Relaxed structures from a DFT study of Mo on Cu's site at the 1/2⟨110⟩ 60° dislocation in Cu (Fm-3m)

They can include metastable forms and reference structures, such as a clean host or a free molecule. Learned potentials proposed many of the starting structures, and made any amorphous part.

The defect in the dipole's cell (Cu629Mo), relaxed in PBEsol with the first 426 atoms held:
630
Lattice="38.3183 0 -0.6299 1.134 24.7042 0.6525 0 0 7.559" pbc="T T T"
Cu 18.339 0.992 -0.262
Cu 37.302 9.267 -0.253
Cu 22.832 0.849 -0.23
Cu 27.319 0.823 -0.156
Cu 19.851 2.97 -0.183
Cu 34.447 11.239 -0.177
Cu 31.819 0.883 -0.057
Cu 24.316 2.868 -0.147
Cu 28.772 2.868 -0.083
Cu 25.798 4.902 -0.086
Cu 21.376 4.965 -0.121
Cu 16.905 5.121 -0.135
Cu 22.924 6.986 -0.073
Cu 27.272 6.958 -0.053
Cu 31.613 7.018 -0.056
Cu 18.603 7.118 -0.092
Cu 35.933 7.139 -0.117
Cu 33.022 9.123 -0.106
Cu 30.176 11.139 -0.064
Cu 31.607 13.244 -0.091
Cu 33.232 2.956 -0.027
Cu 37.722 3.107 0.033
Cu 30.205 4.933 -0.049
Cu 34.618 5.036 -0.019
Cu 24.434 9.028 -0.037
Cu 28.729 9.04 -0.048
Cu 20.152 9.137 -0.045
Cu 25.911 11.092 -0.016
Cu 21.645 11.161 -0.004
Cu 23.115 13.19 0.03
Cu 27.36 13.18 -0.005
Cu 28.777 15.287 0.007
Cu 30.151 17.4 0.036
Cu 24.568 15.238 0.063
Cu 20.353 15.375 0.083
Cu 25.974 17.339 0.115
Cu 21.868 17.389 0.132
Cu 24.024 19.441 0.17
Cu 28.649 19.459 0.201
Cu 1.882 7.311 0.271
Cu 25.514 21.459 0.269
Cu 22.476 23.546 0.329
Cu 30.078 21.494 0.379
Cu 26.986 23.493 0.387
Cu 31.522 23.528 0.525
Cu 0.779 5.183 0.729
Cu 3.948 3.23 0.837
Cu 20.588 0.906 1.011
Cu 16.083 1.089 0.986
Cu 11.574 1.232 0.953
Cu 8.514 3.272 1.002
Cu 5.376 5.264 1.049
Cu 25.073 0.823 1.06
Cu 22.087 2.905 1.091
Cu 26.544 2.857 1.143
Cu 17.604 3.058 1.067
Cu 13.071 3.241 1.051
Cu 19.151 5.034 1.129
Cu 14.624 5.216 1.125
Cu 9.965 5.306 1.124
Cu 38.073 7.225 1.056
Cu 35.164 9.186 1.094
Cu 33.741 13.292 1.095
Cu 29.57 0.842 1.157
Cu 34.068 0.947 1.237
Cu 31.001 2.902 1.207
Cu 23.59 4.921 1.154
Cu 28.002 4.907 1.194
Cu 32.408 4.977 1.225
Cu 20.756 7.04 1.176
Cu 25.098 6.959 1.198
Cu 29.444 6.98 1.209
Cu 33.777 7.071 1.185
Cu 16.478 7.215 1.163
Cu 8.213 7.37 1.197
Cu 12.332 7.409 1.169
Cu 26.582 9.021 1.222
Cu 22.288 9.067 1.22
Cu 30.876 9.075 1.191
Cu 18.027 9.23 1.212
Cu 13.807 9.441 1.219
Cu 28.043 11.108 1.226
Cu 32.311 11.181 1.15
Cu 29.481 13.21 1.22
Cu 30.89 15.311 1.211
Cu 32.265 17.403 1.168
Cu 35.471 3.026 1.258
Cu 36.843 5.107 1.274
Cu 23.778 11.107 1.253
Cu 19.519 11.247 1.256
Cu 15.279 11.455 1.26
Cu 25.239 13.164 1.277
Cu 20.992 13.262 1.296
Cu 16.753 13.47 1.3
Cu 22.46 15.28 1.336
Cu 26.672 15.254 1.301
Cu 18.243 15.485 1.344
Cu 4.005 7.338 1.35
Cu 23.921 17.324 1.386
Cu 28.05 17.378 1.352
Cu 19.789 17.499 1.393
Cu 15.524 17.684 1.382
Cu 26.353 19.438 1.435
Cu 21.692 19.502 1.432
Cu 17.148 19.687 1.429
Cu 30.935 19.482 1.532
Cu 23.237 21.484 1.509
Cu 18.7 21.659 1.49
Cu 14.21 21.822 1.469
Cu 15.713 23.815 1.548
Cu 27.796 21.473 1.567
Cu 24.729 23.501 1.611
Cu 20.22 23.628 1.573
Cu 32.362 21.517 1.75
Cu 29.252 23.505 1.707
Cu 33.785 23.576 1.852
Cu 1.669 3.186 1.986
Cu 13.827 1.177 2.232
Cu 6.231 3.251 2.2
Cu 3.078 5.236 2.17
Cu 22.832 0.849 2.29
Cu 18.339 0.992 2.257
Cu 19.851 2.97 2.336
Cu 15.343 3.156 2.32
Cu 10.794 3.279 2.294
Cu 37.302 9.267 2.267
Cu 34.447 11.239 2.343
Cu 27.319 0.823 2.363
Cu 24.316 2.868 2.373
Cu 28.772 2.868 2.437
Cu 25.798 4.902 2.434
Cu 21.376 4.965 2.399
Cu 16.905 5.121 2.384
Cu 7.662 5.286 2.365
Cu 12.299 5.29 2.387
Cu 22.924 6.986 2.447
Cu 18.603 7.118 2.427
Cu 35.933 7.139 2.403
Cu 14.389 7.326 2.424
Cu 10.282 7.41 2.438
Cu 33.022 9.123 2.414
Cu 31.607 13.244 2.429
Cu 33.018 15.344 2.383
Cu 31.819 0.883 2.463
Cu 33.232 2.956 2.492
Cu 30.205 4.933 2.47
Cu 34.618 5.036 2.501
Cu 27.272 6.958 2.466
Cu 31.613 7.018 2.463
Cu 6.117 7.343 2.503
Cu 24.434 9.028 2.483
Cu 28.729 9.04 2.472
Cu 20.152 9.137 2.475
Cu 15.915 9.339 2.473
Cu 11.7 9.499 2.49
Cu 25.911 11.092 2.504
Cu 30.176 11.139 2.456
Cu 21.645 11.161 2.515
Cu 17.398 11.351 2.517
Cu 13.156 11.537 2.525
Cu 23.115 13.19 2.549
Cu 27.36 13.18 2.514
Cu 28.777 15.287 2.526
Cu 37.722 3.107 2.552
Cu 18.872 13.364 2.558
Cu 14.627 13.561 2.56
Cu 24.568 15.238 2.583
Cu 20.353 15.375 2.603
Cu 16.121 15.583 2.602
Cu 25.974 17.339 2.635
Cu 30.151 17.4 2.555
Cu 21.868 17.389 2.652
Cu 17.672 17.601 2.65
Cu 24.025 19.441 2.689
Cu 28.649 19.459 2.72
Cu 19.401 19.596 2.692
Cu 14.919 19.76 2.68
Cu 16.449 21.751 2.742
Cu 1.882 7.311 2.79
Cu 25.514 21.459 2.788
Cu 20.964 21.561 2.758
Cu 22.476 23.546 2.849
Cu 17.964 23.725 2.821
Cu 13.468 23.881 2.791
Cu 30.078 21.494 2.898
Cu 26.986 23.493 2.907
Cu 31.522 23.528 3.045
Cu 0.779 5.183 3.249
Cu 3.948 3.23 3.357
Cu 20.588 0.906 3.531
Cu 16.083 1.089 3.505
Cu 11.574 1.232 3.472
Cu 8.514 3.272 3.521
Cu 25.073 0.823 3.579
Cu 22.087 2.905 3.61
Cu 17.604 3.058 3.587
Cu 13.071 3.241 3.571
Cu 19.151 5.034 3.649
Cu 14.624 5.216 3.644
Cu 5.376 5.264 3.569
Cu 9.965 5.306 3.644
Cu 38.073 7.225 3.576
Cu 35.164 9.186 3.614
Cu 33.741 13.292 3.615
Cu 29.57 0.842 3.676
Cu 26.544 2.857 3.662
Cu 31.001 2.902 3.727
Cu 23.59 4.921 3.674
Cu 28.002 4.907 3.713
Cu 32.408 4.977 3.744
Cu 20.756 7.04 3.696
Cu 25.098 6.959 3.718
Cu 29.444 6.98 3.729
Cu 33.777 7.071 3.705
Cu 16.478 7.215 3.683
Cu 8.213 7.37 3.717
Cu 12.332 7.409 3.689
Cu 26.582 9.021 3.741
Cu 22.288 9.067 3.739
Cu 30.876 9.075 3.711
Cu 18.027 9.23 3.732
Cu 13.807 9.441 3.739
Cu 28.043 11.108 3.746
Cu 32.311 11.181 3.669
Cu 29.481 13.21 3.74
Cu 30.89 15.311 3.731
Cu 32.265 17.403 3.688
Cu 34.068 0.947 3.757
Cu 35.471 3.026 3.777
Cu 36.843 5.107 3.793
Cu 23.778 11.107 3.772
Cu 19.519 11.247 3.776
Cu 15.279 11.455 3.779
Cu 25.239 13.164 3.796
Cu 20.992 13.262 3.816
Cu 16.753 13.47 3.819
Cu 26.672 15.254 3.821
Cu 4.005 7.338 3.87
Cu 22.46 15.28 3.855
Cu 18.243 15.485 3.864
Cu 23.921 17.324 3.905
Cu 28.05 17.378 3.872
Cu 19.789 17.499 3.913
Cu 15.524 17.684 3.902
Cu 17.148 19.687 3.948
Cu 26.353 19.438 3.955
Cu 21.692 19.502 3.951
Cu 23.237 21.484 4.028
Cu 18.7 21.659 4.01
Cu 14.21 21.822 3.989
Cu 30.935 19.482 4.052
Cu 27.796 21.473 4.087
Cu 24.729 23.501 4.13
Cu 20.22 23.628 4.093
Cu 15.713 23.815 4.068
Cu 29.252 23.505 4.226
Cu 32.362 21.517 4.27
Cu 33.785 23.576 4.372
Cu 1.669 3.186 4.505
Cu 6.231 3.251 4.719
Cu 3.078 5.236 4.69
Cu 22.832 0.849 4.81
Cu 18.339 0.992 4.777
Cu 13.827 1.177 4.751
Cu 15.343 3.156 4.84
Cu 10.794 3.279 4.814
Cu 37.302 9.267 4.786
Cu 27.319 0.823 4.883
Cu 24.316 2.868 4.892
Cu 19.851 2.97 4.856
Cu 21.376 4.965 4.919
Cu 16.905 5.121 4.904
Cu 7.662 5.286 4.885
Cu 12.299 5.29 4.907
Cu 18.603 7.118 4.947
Cu 35.933 7.139 4.922
Cu 14.389 7.326 4.943
Cu 33.022 9.123 4.934
Cu 34.447 11.239 4.862
Cu 31.607 13.244 4.948
Cu 33.018 15.344 4.902
Cu 31.819 0.883 4.982
Cu 28.772 2.868 4.956
Cu 33.232 2.956 5.012
Cu 25.798 4.902 4.953
Cu 30.205 4.933 4.99
Cu 34.618 5.036 5.02
Cu 22.924 6.986 4.966
Cu 27.272 6.958 4.986
Cu 31.613 7.018 4.983
Cu 6.117 7.343 5.022
Cu 10.282 7.41 4.958
Cu 24.434 9.028 5.003
Cu 28.729 9.04 4.992
Cu 20.152 9.137 4.994
Cu 15.915 9.339 4.992
Cu 11.7 9.499 5.01
Cu 25.911 11.092 5.023
Cu 30.176 11.139 4.975
Cu 21.645 11.161 5.035
Cu 17.398 11.351 5.037
Cu 13.156 11.537 5.045
Cu 27.36 13.18 5.034
Cu 28.777 15.287 5.046
Cu 37.722 3.107 5.072
Cu 23.115 13.19 5.069
Cu 18.872 13.364 5.078
Cu 14.627 13.561 5.08
Cu 24.568 15.238 5.102
Cu 20.353 15.375 5.122
Cu 16.121 15.583 5.122
Cu 30.151 17.4 5.075
Cu 25.974 17.339 5.155
Cu 21.868 17.389 5.172
Cu 17.672 17.601 5.17
Cu 24.024 19.441 5.209
Cu 28.649 19.459 5.24
Cu 19.401 19.596 5.211
Cu 14.919 19.76 5.199
Cu 1.882 7.311 5.31
Cu 25.514 21.459 5.308
Cu 20.964 21.561 5.278
Cu 16.449 21.751 5.262
Cu 17.964 23.725 5.341
Cu 13.468 23.881 5.311
Cu 30.078 21.494 5.418
Cu 22.476 23.546 5.368
Cu 26.986 23.493 5.427
Cu 31.522 23.528 5.564
Cu 0.779 5.183 5.768
Cu 3.948 3.23 5.877
Cu 16.083 1.089 6.025
Cu 11.574 1.232 5.992
Cu 8.514 3.272 6.041
Cu 25.073 0.823 6.099
Cu 20.588 0.906 6.05
Cu 22.087 2.905 6.13
Cu 17.604 3.058 6.107
Cu 13.071 3.241 6.09
Cu 5.376 5.264 6.088
Cu 38.073 7.225 6.096
Cu 35.164 9.186 6.133
Cu 33.741 13.292 6.134
Cu 29.57 0.842 6.196
Cu 26.544 2.857 6.182
Cu 31.001 2.902 6.247
Cu 23.59 4.921 6.194
Cu 28.002 4.907 6.233
Cu 19.151 5.034 6.168
Cu 14.624 5.216 6.164
Cu 9.965 5.306 6.164
Cu 20.756 7.04 6.215
Cu 25.098 6.959 6.237
Cu 29.444 6.98 6.249
Cu 33.777 7.071 6.224
Cu 16.478 7.215 6.202
Cu 8.213 7.37 6.236
Cu 12.332 7.409 6.209
Cu 30.876 9.075 6.231
Cu 32.311 11.181 6.189
Cu 32.265 17.403 6.207
Cu 34.068 0.947 6.277
Cu 35.471 3.026 6.297
Cu 32.408 4.977 6.264
Cu 36.843 5.107 6.313
Cu 26.582 9.021 6.261
Cu 22.288 9.067 6.259
Cu 18.027 9.23 6.251
Cu 13.807 9.441 6.258
Cu 23.778 11.107 6.292
Cu 28.043 11.108 6.265
Cu 19.519 11.247 6.296
Cu 15.279 11.455 6.299
Cu 25.239 13.164 6.316
Cu 29.481 13.21 6.259
Cu 20.992 13.262 6.335
Cu 16.753 13.47 6.339
Cu 26.672 15.254 6.34
Cu 30.89 15.311 6.251
Cu 4.005 7.338 6.389
Cu 22.46 15.28 6.375
Cu 18.243 15.485 6.384
Cu 23.921 17.324 6.425
Cu 28.05 17.378 6.392
Cu 19.789 17.499 6.433
Cu 15.524 17.684 6.422
Cu 26.353 19.438 6.475
Cu 21.692 19.502 6.471
Cu 17.148 19.687 6.468
Cu 23.237 21.484 6.548
Cu 18.7 21.659 6.53
Cu 14.21 21.822 6.509
Cu 30.935 19.482 6.572
Cu 27.796 21.473 6.606
Cu 24.729 23.501 6.65
Cu 20.22 23.628 6.614
Cu 15.713 23.815 6.588
Cu 29.252 23.505 6.746
Cu 32.362 21.517 6.789
Cu 33.785 23.576 6.892
Cu 1.669 3.186 7.025
Cu 6.231 3.251 7.239
Cu 3.078 5.236 7.209
Cu 13.827 1.177 7.271
Cu 10.794 3.279 7.334
Cu 15.343 3.156 7.359
Cu 7.662 5.286 7.405
Cu 12.299 5.29 7.426
Cu 33.018 15.344 7.422
Cu 6.117 7.343 7.542
Cu 14.389 7.326 7.463
Cu 10.282 7.41 7.478
Cu 15.915 9.339 7.512
Cu 11.7 9.499 7.53
Cu 17.398 11.351 7.556
Cu 13.156 11.537 7.565
Cu 18.872 13.364 7.599
Cu 14.627 13.561 7.599
Cu 16.121 15.583 7.641
Cu 17.672 17.601 7.689
Cu 19.401 19.596 7.732
Cu 14.919 19.76 7.72
Cu 20.964 21.561 7.798
Cu 16.449 21.751 7.781
Cu 13.468 23.881 7.83
Cu 17.964 23.725 7.86
Cu 36.319 1.029 0.006
Cu 33.237 19.516 0.436
Cu 34.637 21.572 0.59
Cu 36.043 23.651 0.635
Cu 2.517 1.182 0.718
Cu 37.768 19.653 0.665
Cu 39.142 21.736 0.675
Cu 36.513 17.537 0.842
Cu 7.054 1.239 0.868
Cu 38.009 13.444 0.907
Cu 36.582 11.314 0.997
Cu 35.152 15.406 1.003
Cu 9.596 9.492 1.25
Cu 5.381 9.43 1.328
Cu 6.793 11.53 1.327
Cu 11.032 11.575 1.277
Cu 8.232 13.635 1.327
Cu 12.497 13.624 1.303
Cu 5.417 15.634 1.34
Cu 9.7 15.719 1.335
Cu 13.989 15.658 1.337
Cu 2.459 17.686 1.344
Cu 6.883 17.768 1.328
Cu 3.865 19.809 1.316
Cu 2.23 23.815 1.325
Cu 2.533 11.458 1.44
Cu 3.965 13.555 1.392
Cu 1.1 15.567 1.444
Cu 11.194 17.778 1.361
Cu 8.303 19.842 1.367
Cu 12.707 19.812 1.406
Cu 5.295 21.86 1.355
Cu 9.756 21.884 1.422
Cu 6.732 23.907 1.413
Cu 1.12 9.351 1.523
Cu 11.227 23.914 1.505
Cu 0.258 1.11 1.929
Cu 35.522 19.576 1.856
Cu 36.897 21.654 1.903
Cu 38.296 23.737 1.925
Cu 38.649 17.619 2.028
Cu 4.785 1.22 2.053
Cu 9.322 1.253 2.181
Cu 38.712 11.39 2.162
Cu 37.283 15.491 2.156
Cu 34.388 17.446 2.241
Cu 35.876 13.361 2.262
Cu 36.319 1.028 2.526
Cu 7.492 9.459 2.54
Cu 4.666 11.494 2.633
Cu 8.913 11.562 2.556
Cu 6.102 13.591 2.611
Cu 10.363 13.649 2.57
Cu 3.235 15.597 2.65
Cu 7.551 15.705 2.602
Cu 11.848 15.705 2.594
Mo 4.672 17.732 2.608
Cu 13.361 17.743 2.632
Cu 9.03 17.787 2.611
Cu 1.668 19.724 2.579
Cu 10.504 19.84 2.649
Cu 6.114 19.851 2.612
Cu 3.06 21.814 2.589
Cu 7.541 21.897 2.65
Cu 4.481 23.879 2.623
Cu 3.255 9.404 2.669
Cu 1.82 13.501 2.716
Cu 11.982 21.867 2.711
Cu 8.992 23.93 2.726
Cu 33.236 19.514 2.956
Cu 34.636 21.572 3.109
Cu 2.518 1.182 3.239
Cu 37.767 19.653 3.182
Cu 39.142 21.737 3.193
Cu 36.042 23.65 3.155
Cu 7.054 1.239 3.388
Cu 38.009 13.446 3.428
Cu 36.514 17.537 3.361
Cu 36.582 11.313 3.518
Cu 35.152 15.406 3.524
Cu 5.38 9.43 3.85
Cu 9.597 9.491 3.769
Cu 6.793 11.53 3.846
Cu 11.032 11.574 3.796
Cu 8.232 13.635 3.844
Cu 12.496 13.624 3.822
Cu 2.231 23.816 3.845
Cu 3.964 13.555 3.916
Cu 5.413 15.635 3.895
Cu 9.7 15.719 3.853
Cu 13.989 15.658 3.858
Cu 2.465 17.684 3.901
Cu 6.884 17.767 3.887
Cu 11.194 17.778 3.881
Cu 3.866 19.811 3.87
Cu 8.303 19.843 3.89
Cu 12.707 19.812 3.927
Cu 5.296 21.861 3.877
Cu 9.756 21.886 3.944
Cu 6.734 23.907 3.934
Cu 1.119 9.35 4.044
Cu 2.533 11.457 3.963
Cu 1.101 15.567 3.967
Cu 11.228 23.915 4.026
Cu 0.256 1.115 4.446
Cu 35.524 19.575 4.375
Cu 36.894 21.656 4.423
Cu 38.296 23.736 4.445
Cu 4.785 1.22 4.572
Cu 38.641 17.621 4.557
Cu 9.317 1.247 4.701
Cu 38.717 11.398 4.681
Cu 37.286 15.492 4.676
Cu 35.876 13.362 4.781
Cu 34.382 17.446 4.756
Cu 36.32 1.029 5.046
Cu 7.493 9.454 5.057
Cu 8.913 11.564 5.075
Cu 6.106 13.583 5.139
Cu 10.366 13.646 5.089
Cu 7.559 15.697 5.124
Cu 11.847 15.705 5.114
Cu 13.367 17.744 5.149
Cu 9.039 17.784 5.141
Cu 1.659 19.729 5.102
Cu 6.084 19.812 5.13
Cu 3.053 21.82 5.117
Cu 4.481 23.874 5.143
Cu 3.256 9.404 5.189
Cu 4.667 11.498 5.154
Cu 1.83 13.52 5.236
Cu 3.255 15.632 5.17
Cu 4.671 17.73 5.15
Cu 10.499 19.838 5.169
Cu 7.521 21.873 5.17
Cu 11.981 21.867 5.23
Cu 8.98 23.918 5.246
Cu 33.239 19.514 5.477
Cu 34.635 21.573 5.629
Cu 37.762 19.655 5.703
Cu 39.138 21.739 5.714
Cu 36.041 23.652 5.675
Cu 2.519 1.18 5.758
Cu 7.054 1.24 5.908
Cu 38.01 13.445 5.947
Cu 36.496 17.538 5.88
Cu 36.582 11.312 6.037
Cu 35.153 15.407 6.043
Cu 9.596 9.492 6.289
Cu 11.034 11.572 6.316
Cu 12.498 13.623 6.342
Cu 5.38 9.43 6.369
Cu 6.798 11.515 6.366
Cu 3.966 13.57 6.433
Cu 8.236 13.632 6.364
Cu 5.409 15.662 6.397
Cu 9.703 15.717 6.373
Cu 13.989 15.658 6.378
Cu 2.49 17.688 6.402
Cu 6.852 17.762 6.387
Cu 11.21 17.778 6.4
Cu 3.872 19.783 6.373
Cu 8.289 19.834 6.409
Cu 12.706 19.812 6.446
Cu 5.291 21.848 6.396
Cu 2.223 23.829 6.364
Cu 2.533 11.461 6.481
Cu 1.109 15.573 6.484
Cu 9.752 21.883 6.462
Cu 6.732 23.905 6.453
Cu 11.226 23.914 6.545
Cu 1.119 9.351 6.563
Cu 35.524 19.577 6.897
Cu 36.895 21.656 6.943
Cu 0.257 1.115 6.971
Cu 38.297 23.736 6.966
Cu 4.784 1.22 7.092
Cu 38.635 17.62 7.058
Cu 9.318 1.248 7.22
Cu 38.717 11.397 7.201
Cu 37.286 15.493 7.194
Cu 35.875 13.362 7.301
Cu 34.385 17.447 7.283
Cu 7.493 9.453 7.582
Cu 8.912 11.564 7.595
Cu 6.108 13.585 7.641
Cu 10.366 13.646 7.61
Cu 7.561 15.697 7.637
Cu 11.846 15.705 7.633
Cu 4.669 17.729 7.626
Cu 9.038 17.783 7.641
Cu 1.658 19.728 7.614
Cu 3.053 21.82 7.618
Cu 3.255 9.404 7.708
Cu 4.667 11.499 7.671
Cu 3.255 15.633 7.691
Cu 13.366 17.744 7.674
Cu 6.082 19.812 7.65
Cu 10.5 19.838 7.687
Cu 7.521 21.873 7.688
Cu 4.481 23.874 7.663
Cu 1.83 13.52 7.755
Cu 11.982 21.867 7.75
Cu 8.981 23.918 7.765

The defect in the perfect supercell (Cu242Mo), relaxed in PBEsol with the first 39 atoms held:
243
Lattice="19.6389 0 1.2598 10.9105 18.5157 1.2598 0 0 7.559" pbc="T T T"
Cu 6.546 6.172 1.26
Cu 8.001 8.229 1.26
Cu 7.274 4.115 2.52
Cu 8.728 6.172 2.52
Cu 5.819 8.229 2.52
Cu 10.183 8.229 2.52
Cu 16.002 10.287 2.52
Cu 20.366 10.287 2.52
Cu 17.457 12.344 2.52
Cu 18.912 14.401 2.52
Cu 6.546 6.172 3.78
Cu 8.001 8.229 3.78
Cu 18.184 10.287 3.78
Cu 22.548 10.287 3.78
Cu 19.639 12.344 3.78
Cu 7.274 4.115 5.039
Cu 8.728 6.172 5.039
Cu 5.819 8.229 5.039
Cu 10.183 8.229 5.039
Cu 16.002 10.287 5.039
Cu 20.366 10.287 5.039
Cu 17.457 12.344 5.039
Cu 18.912 14.401 5.039
Cu 6.546 6.172 6.299
Cu 8.001 8.229 6.299
Cu 18.184 10.287 6.299
Cu 22.548 10.287 6.299
Cu 19.639 12.344 6.299
Cu 7.274 4.115 7.559
Cu 8.728 6.172 7.559
Cu 5.819 8.229 7.559
Cu 10.183 8.229 7.559
Cu 16.002 10.287 7.559
Cu 20.366 10.287 7.559
Cu 17.457 12.344 7.559
Cu 18.912 14.401 7.559
Cu 18.184 10.287 8.819
Cu 22.548 10.287 8.819
Cu 19.639 12.344 8.819
Cu 0.038 0 0.019
Cu 2.206 0 1.269
Cu 6.551 0.001 1.256
Cu 10.905 0.001 1.261
Cu 15.235 -0.002 1.279
Cu 3.644 2.058 1.26
Cu 8.003 2.058 1.261
Cu 12.363 2.058 1.258
Cu 16.718 2.096 1.28
Cu 5.094 4.115 1.26
Cu 9.456 4.114 1.259
Cu 13.818 4.116 1.259
Cu 10.91 6.172 1.26
Cu 15.272 6.177 1.26
Cu 12.365 8.228 1.259
Cu 9.457 10.282 1.26
Cu 13.82 10.289 1.259
Cu 10.913 12.339 1.261
Cu 12.367 14.4 1.261
Cu 4.386 0 2.52
Cu 8.722 0 2.517
Cu 13.068 0.001 2.529
Cu 17.459 0 2.544
Cu 1.458 2.054 2.519
Cu 5.821 2.057 2.52
Cu 10.183 2.058 2.52
Cu 14.536 2.063 2.523
Cu 18.912 2.056 2.521
Cu 2.911 4.114 2.519
Cu 11.635 4.115 2.519
Cu 15.993 4.136 2.53
Cu 20.365 4.113 2.52
Cu 4.365 6.172 2.52
Cu 13.09 6.172 2.52
Cu 17.455 6.179 2.521
Cu 21.821 6.172 2.52
Cu 14.545 8.235 2.518
Cu 18.912 8.231 2.52
Cu 23.276 8.23 2.52
Cu 7.274 10.284 2.52
Cu 11.64 10.281 2.518
Cu 24.73 10.285 2.521
Cu 8.73 12.337 2.521
Cu 13.095 12.344 2.52
Cu 21.82 12.345 2.521
Cu 26.184 12.339 2.522
Cu 10.194 14.38 2.531
Cu 14.55 14.401 2.521
Cu 23.271 14.401 2.522
Cu 27.638 14.386 2.524
Cu 29.104 16.418 2.541
Cu 11.649 16.453 2.524
Cu 16.005 16.459 2.522
Cu 20.362 16.459 2.522
Cu 24.719 16.454 2.522
Cu 2.207 -0.001 3.772
Cu 6.553 0 3.783
Cu 10.889 0 3.78
Cu 15.262 0.004 3.779
Cu 3.641 2.058 3.78
Cu 8.003 2.058 3.778
Cu 12.36 2.059 3.78
Cu 16.721 2.066 3.78
Cu 5.095 4.114 3.779
Cu 9.454 4.116 3.779
Cu 13.814 4.118 3.779
Cu 18.181 4.116 3.78
Cu 10.909 6.172 3.78
Cu 15.267 6.191 3.779
Cu 19.64 6.174 3.78
Cu 12.365 8.228 3.78
Cu 16.729 8.233 3.78
Cu 21.095 8.231 3.78
Cu 9.457 10.283 3.78
Cu 13.82 10.288 3.78
Cu 10.919 12.325 3.78
Cu 15.277 12.345 3.78
Cu 24.003 12.346 3.78
Cu 12.371 14.398 3.781
Cu 16.732 14.4 3.78
Cu 21.091 14.402 3.781
Cu 25.459 14.404 3.781
Cu 13.826 16.457 3.78
Cu 18.183 16.459 3.781
Cu 22.544 16.458 3.78
Cu 26.913 16.461 3.783
Cu 10.924 18.512 3.782
Cu 0.041 0.002 5.022
Cu 4.37 0 5.04
Cu 8.724 0 5.044
Cu 13.069 0 5.032
Cu 17.455 0 5.019
Cu 1.466 2.062 5.038
Cu 5.824 2.058 5.038
Cu 10.181 2.057 5.038
Cu 14.536 2.063 5.037
Cu 18.912 2.055 5.037
Cu 2.914 4.115 5.038
Cu 11.636 4.115 5.039
Cu 15.992 4.136 5.029
Cu 20.366 4.112 5.038
Cu 4.365 6.171 5.039
Cu 13.09 6.172 5.04
Cu 17.455 6.179 5.038
Cu 21.82 6.169 5.039
Cu 14.545 8.235 5.042
Cu 18.911 8.231 5.04
Cu 23.274 8.227 5.039
Cu 7.274 10.285 5.04
Cu 11.64 10.281 5.042
Cu 24.729 10.284 5.039
Cu 8.73 12.337 5.039
Cu 13.096 12.344 5.04
Cu 21.821 12.344 5.04
Cu 26.184 12.342 5.039
Cu 10.193 14.38 5.031
Cu 14.551 14.401 5.041
Cu 23.274 14.402 5.04
Cu 27.644 14.4 5.04
Cu 29.103 16.45 5.041
Cu 11.65 16.453 5.038
Cu 16.003 16.459 5.04
Cu 20.364 16.459 5.04
Cu 24.727 16.462 5.041
Cu 2.196 0.002 6.301
Cu 6.546 0 6.301
Cu 10.906 0.001 6.299
Cu 15.238 0 6.282
Cu 3.647 2.059 6.299
Cu 8.002 2.057 6.299
Cu 12.362 2.057 6.299
Cu 16.721 2.098 6.28
Cu 5.094 4.114 6.3
Cu 9.456 4.114 6.298
Cu 13.818 4.116 6.3
Cu 18.187 4.13 6.296
Cu 10.909 6.171 6.299
Cu 15.272 6.177 6.299
Cu 19.64 6.177 6.297
Cu 12.365 8.227 6.3
Cu 16.729 8.234 6.3
Cu 21.094 8.231 6.298
Cu 9.456 10.282 6.299
Cu 13.82 10.288 6.3
Cu 10.914 12.339 6.3
Cu 15.275 12.344 6.3
Cu 24.003 12.345 6.3
Cu 12.368 14.4 6.301
Cu 16.73 14.402 6.3
Cu 21.092 14.402 6.3
Cu 25.459 14.403 6.3
Cu 13.823 16.459 6.302
Cu 18.183 16.459 6.299
Cu 22.541 16.458 6.3
Cu 26.913 16.46 6.3
Cu 29.107 16.421 7.541
Cu 4.369 0 7.561
Cu 8.729 0 7.558
Cu 13.079 -0.002 7.559
Mo 17.457 0.001 7.56
Cu 1.467 2.062 7.561
Cu 5.826 2.057 7.559
Cu 10.181 2.058 7.559
Cu 14.546 2.058 7.559
Cu 18.935 2.096 7.561
Cu 2.912 4.117 7.56
Cu 11.637 4.114 7.559
Cu 15.999 4.13 7.559
Cu 20.381 4.135 7.558
Cu 4.365 6.172 7.559
Cu 13.091 6.173 7.559
Cu 17.457 6.183 7.56
Cu 21.829 6.184 7.559
Cu 14.547 8.231 7.559
Cu 18.912 8.233 7.559
Cu 23.28 8.236 7.559
Cu 7.274 10.284 7.559
Cu 11.638 10.285 7.559
Cu 24.733 10.289 7.559
Cu 8.728 12.334 7.559
Cu 13.095 12.343 7.56
Cu 21.82 12.345 7.559
Cu 26.186 12.342 7.559
Cu 10.187 14.386 7.56
Cu 14.548 14.402 7.56
Cu 23.274 14.4 7.559
Cu 27.64 14.387 7.558
Cu 11.64 16.457 7.561
Cu 16.005 16.458 7.56
Cu 20.36 16.459 7.559
Cu 24.718 16.454 7.558
Cu 18.185 4.129 8.821
Cu 19.639 6.175 8.82
Cu 16.729 8.234 8.82
Cu 21.093 8.229 8.819
Cu 15.276 12.345 8.819
Cu 23.997 12.335 8.819
Cu 16.73 14.402 8.82
Cu 21.092 14.402 8.819
Cu 25.444 14.382 8.821
Cu 26.89 16.42 8.819
Cu 13.824 16.459 8.82
Cu 18.184 16.459 8.82
Cu 22.539 16.457 8.82
